Relaxed structures from a DFT study of these cases:
- a bilayer of α-In2Se3 (fourfold side up) on α-In2Se3 (fourfold side down) in AbBcA BaCcB stacking; under a vertical pressure of 2 GPa, sites lettered from the bottom, anions in capitals
- a bilayer of α-In2Se3 (fourfold side up) on α-In2Se3 (fourfold side down) midway between AbBcA BaCcB and AbBcA CbAaC stacking; under a vertical pressure of 2 GPa, sites lettered from the bottom, anions in capitals
- a bilayer of α-In2Se3 (fourfold side up) on α-In2Se3 (fourfold side down) in AbBcA AcBbA stacking; under a vertical pressure of 2 GPa, sites lettered from the bottom, anions in capitals
- a bilayer of α-In2Se3 (fourfold side up) on α-In2Se3 (fourfold side down) sliding from AbBcA BaCcB to AbBcA CbAaC stacking; under a vertical pressure of 2 GPa, sites lettered from the bottom, anions in capitals
- a bilayer of α-In2Se3 (fourfold side up) on α-In2Se3 (fourfold side down) with its upper layer shifted 5/12 of the cell's long diagonal from AbBcA AcBbA stacking; under a vertical pressure of 2 GPa, sites lettered from the bottom, anions in capitals

They can include metastable forms, forms that only their symmetry keeps from distorting, and reference structures, such as a clean host or a free molecule. Many lattices were held, and may come from another functional.

A free-standing sheet (4 In and 6 Se atoms), relaxed in r2SCAN+rVV10 under a vertical pressure of 2 GPa:
10
Lattice="3.4881 -2.0138 0 3.4881 2.0138 0 0 0 31" pbc="T T F"
Se 0 0 7.054
In 2.325 0 8.273
Se 2.325 0 10.768
In 4.651 0 12.428
Se 0 0 13.729
Se 0 0 17.271
In 4.651 0 18.572
Se 2.325 0 20.232
In 2.325 0 22.727
Se 0 0 23.946

A free-standing sheet (4 In and 6 Se atoms), relaxed in r2SCAN+rVV10 with the layers' lateral shift held under a vertical pressure of 2 GPa:
10
Lattice="3.4881 -2.0138 0 3.4881 2.0138 0 0 0 31" pbc="T T F"
Se 0.088 0 7.502
In 2.419 0 8.721
Se 2.29 0 11.213
In 4.581 0 12.874
Se 6.901 0 14.172
Se 2.171 0 16.953
In 6.867 0 18.238
Se 4.059 0 20.099
In 2.162 0 21.982
Se 6.833 0 23.247

A free-standing sheet (4 In and 6 Se atoms), relaxed in r2SCAN+rVV10 under a vertical pressure of 2 GPa:
10
Lattice="3.4881 -2.0138 0 3.4881 2.0138 0 0 0 31" pbc="T T F"
Se 0 0 7.441
In 2.325 0 8.66
Se 2.325 0 11.154
In 4.651 0 12.813
Se 0 0 14.111
Se 2.325 0 16.887
In 0 0 18.188
Se 4.651 0 19.845
In 4.651 0 22.341
Se 2.325 0 23.56

A free-standing sheet (4 In and 6 Se atoms), relaxed in r2SCAN+rVV10 with the layers' lateral shift held under a vertical pressure of 2 GPa:
10
Lattice="3.4881 -2.0138 0 3.4881 2.0138 0 0 0 31" pbc="T T F"
Se 6.697 0 7.446
In 2.03 0 8.667
Se 2.459 0 11.128
In 4.873 0 12.799
Se 0.219 0 14.097
Se 2.83 0 16.895
In 0.506 0 18.196
Se 5.194 0 19.856
In 5.33 0 22.348
Se 3 0 23.567

A free-standing sheet (4 In and 6 Se atoms), relaxed in r2SCAN+rVV10 with the layers' lateral shift held under a vertical pressure of 2 GPa:
10
Lattice="3.4881 -2.0138 0 3.4881 2.0138 0 0 0 31" pbc="T T F"
Se 6.931 0 7.376
In 2.278 0 8.595
Se 2.343 0 11.09
In 4.685 0 12.749
Se 0.041 0 14.05
Se 3.529 0 16.95
In 1.197 0 18.251
Se 5.831 0 19.91
In 5.766 0 22.405
Se 3.443 0 23.624

A free-standing sheet (4 In and 6 Se atoms), relaxed in rev-vdW-DF2 under a vertical pressure of 2 GPa:
10
Lattice="3.5131 -2.0283 0 3.5131 2.0283 0 0 0 31" pbc="T T F"
Se 0 0 7.025
In 2.342 0 8.264
Se 2.342 0 10.787
In 4.684 0 12.441
Se 0 0 13.766
Se 0 0 17.234
In 4.684 0 18.559
Se 2.342 0 20.213
In 2.342 0 22.736
Se 0 0 23.975

A free-standing sheet (4 In and 6 Se atoms), relaxed in rev-vdW-DF2 with the layers' lateral shift held under a vertical pressure of 2 GPa:
10
Lattice="3.5131 -2.0283 0 3.5131 2.0283 0 0 0 31" pbc="T T F"
Se 0.096 0 7.507
In 2.444 0 8.745
Se 2.303 0 11.265
In 4.608 0 12.918
Se 6.943 0 14.242
Se 2.191 0 16.886
In 6.919 0 18.199
Se 4.099 0 20.064
In 2.167 0 21.945
Se 6.873 0 23.23

A free-standing sheet (4 In and 6 Se atoms), relaxed in rev-vdW-DF2 under a vertical pressure of 2 GPa:
10
Lattice="3.5131 -2.0283 0 3.5131 2.0283 0 0 0 31" pbc="T T F"
Se 0 0 7.438
In 2.342 0 8.677
Se 2.342 0 11.2
In 4.684 0 12.851
Se 0 0 14.175
Se 2.342 0 16.821
In 0 0 18.151
Se 4.684 0 19.8
In 4.684 0 22.324
Se 2.342 0 23.563

A free-standing sheet (4 In and 6 Se atoms), relaxed in rev-vdW-DF2 with the layers' lateral shift held under a vertical pressure of 2 GPa:
10
Lattice="3.5131 -2.0283 0 3.5131 2.0283 0 0 0 31" pbc="T T F"
Se 5.689 0 7.85
In 0.988 0 9.136
Se 2.95 0 11.009
In 5.742 0 12.864
Se 1.025 0 14.176
Se 3.891 0 16.817
In 1.592 0 18.136
Se 5.87 0 19.975
In 3.973 0 21.876
Se 1.654 0 23.159

A free-standing sheet (4 In and 6 Se atoms), relaxed in rev-vdW-DF2 with the layers' lateral shift held under a vertical pressure of 2 GPa:
10
Lattice="3.5131 -2.0283 0 3.5131 2.0283 0 0 0 31" pbc="T T F"
Se 6.947 0 7.381
In 2.258 0 8.62
Se 2.378 0 11.14
In 4.745 0 12.791
Se 0.067 0 14.118
Se 3.58 0 16.882
In 1.232 0 18.209
Se 5.892 0 19.86
In 5.771 0 22.38
Se 3.433 0 23.619

A free-standing sheet (4 In and 6 Se atoms), relaxed in optB86b-vdW under a vertical pressure of 2 GPa:
10
Lattice="3.505 -2.0236 0 3.505 2.0236 0 0 0 31" pbc="T T F"
Se 0 0 7.023
In 2.337 0 8.266
Se 2.337 0 10.786
In 4.673 0 12.44
Se 0 0 13.767
Se 0 0 17.233
In 4.673 0 18.56
Se 2.337 0 20.214
In 2.337 0 22.734
Se 0 0 23.977

A free-standing sheet (4 In and 6 Se atoms), relaxed in optB86b-vdW with the layers' lateral shift held under a vertical pressure of 2 GPa:
10
Lattice="3.505 -2.0236 0 3.505 2.0236 0 0 0 31" pbc="T T F"
Se 0.099 0 7.502
In 2.441 0 8.745
Se 2.295 0 11.261
In 4.595 0 12.916
Se 6.926 0 14.242
Se 2.188 0 16.889
In 6.903 0 18.205
Se 4.098 0 20.067
In 2.157 0 21.942
Se 6.851 0 23.231

A free-standing sheet (4 In and 6 Se atoms), relaxed in optB86b-vdW under a vertical pressure of 2 GPa:
10
Lattice="3.505 -2.0236 0 3.505 2.0236 0 0 0 31" pbc="T T F"
Se 0 0 7.432
In 2.337 0 8.674
Se 2.337 0 11.195
In 4.673 0 12.847
Se 0 0 14.172
Se 2.337 0 16.823
In 0 0 18.155
Se 4.673 0 19.805
In 4.673 0 22.327
Se 2.337 0 23.57

A free-standing sheet (4 In and 6 Se atoms), relaxed in optB86b-vdW with the layers' lateral shift held under a vertical pressure of 2 GPa:
10
Lattice="3.505 -2.0236 0 3.505 2.0236 0 0 0 31" pbc="T T F"
Se 5.669 0 7.85
In 0.98 0 9.14
Se 2.952 0 11.007
In 5.729 0 12.86
Se 1.025 0 14.175
Se 3.886 0 16.819
In 1.591 0 18.14
Se 5.866 0 19.979
In 3.956 0 21.872
Se 1.641 0 23.159

A free-standing sheet (4 In and 6 Se atoms), relaxed in optB86b-vdW with the layers' lateral shift held under a vertical pressure of 2 GPa:
10
Lattice="3.505 -2.0236 0 3.505 2.0236 0 0 0 31" pbc="T T F"
Se 6.924 0 7.373
In 2.245 0 8.616
Se 2.377 0 11.133
In 4.739 0 12.785
Se 0.071 0 14.115
Se 3.576 0 16.885
In 1.234 0 18.215
Se 5.882 0 19.867
In 5.75 0 22.384
Se 3.419 0 23.627

A free-standing sheet (4 In and 6 Se atoms), relaxed in LDA under a vertical pressure of 2 GPa:
10
Lattice="3.4482 -1.9908 0 3.4482 1.9908 0 0 0 31" pbc="T T F"
Se 0 0 7.167
In 2.299 0 8.388
Se 2.299 0 10.873
In 4.598 0 12.493
Se 0 0 13.8
Se 0 0 17.2
In 4.598 0 18.507
Se 2.299 0 20.127
In 2.299 0 22.612
Se 0 0 23.833

A free-standing sheet (4 In and 6 Se atoms), relaxed in LDA with the layers' lateral shift held under a vertical pressure of 2 GPa:
10
Lattice="3.4482 -1.9908 0 3.4482 1.9908 0 0 0 31" pbc="T T F"
Se 0.084 0 7.661
In 2.386 0 8.882
Se 2.266 0 11.365
In 4.531 0 12.984
Se 6.823 0 14.295
Se 2.166 0 16.84
In 6.802 0 18.138
Se 4.043 0 19.969
In 2.106 0 21.799
Se 6.722 0 23.067

A free-standing sheet (4 In and 6 Se atoms), relaxed in LDA under a vertical pressure of 2 GPa:
10
Lattice="3.4482 -1.9908 0 3.4482 1.9908 0 0 0 31" pbc="T T F"
Se 0 0 7.588
In 2.299 0 8.809
Se 2.299 0 11.294
In 4.598 0 12.912
Se 0 0 14.222
Se 2.299 0 16.774
In 0 0 18.091
Se 4.598 0 19.705
In 4.598 0 22.192
Se 2.299 0 23.413

A free-standing sheet (4 In and 6 Se atoms), relaxed in LDA with the layers' lateral shift held under a vertical pressure of 2 GPa:
10
Lattice="3.4482 -1.9908 0 3.4482 1.9908 0 0 0 31" pbc="T T F"
Se 5.569 0 8.037
In 0.959 0 9.306
Se 2.931 0 11.133
In 5.628 0 12.94
Se 1.005 0 14.241
Se 3.835 0 16.751
In 1.569 0 18.062
Se 5.799 0 19.857
In 3.872 0 21.703
Se 1.591 0 22.97

A free-standing sheet (4 In and 6 Se atoms), relaxed in LDA with the layers' lateral shift held under a vertical pressure of 2 GPa:
10
Lattice="3.4482 -1.9908 0 3.4482 1.9908 0 0 0 31" pbc="T T F"
Se 6.824 0 7.524
In 2.222 0 8.745
Se 2.331 0 11.229
In 4.652 0 12.846
Se 0.062 0 14.16
Se 3.51 0 16.84
In 1.204 0 18.154
Se 5.78 0 19.771
In 5.671 0 22.255
Se 3.376 0 23.476

A free-standing sheet (4 In and 6 Se atoms), relaxed in r2SCAN+rVV10 with the layers' lateral shift held under a vertical pressure of 2 GPa:
10
Lattice="3.4881 -2.0138 0 3.4881 2.0138 0 0 0 31" pbc="T T F"
Se 3.502 1.808 7.377
In 2.34 -0.217 8.597
Se 2.308 0.088 11.076
In 4.639 0.166 12.742
Se 3.489 -1.844 14.043
Se 3.489 0.333 16.957
In 1.151 0.338 18.258
Se 5.796 0.416 19.924
In 2.34 -1.293 22.403
Se 3.502 0.71 23.623
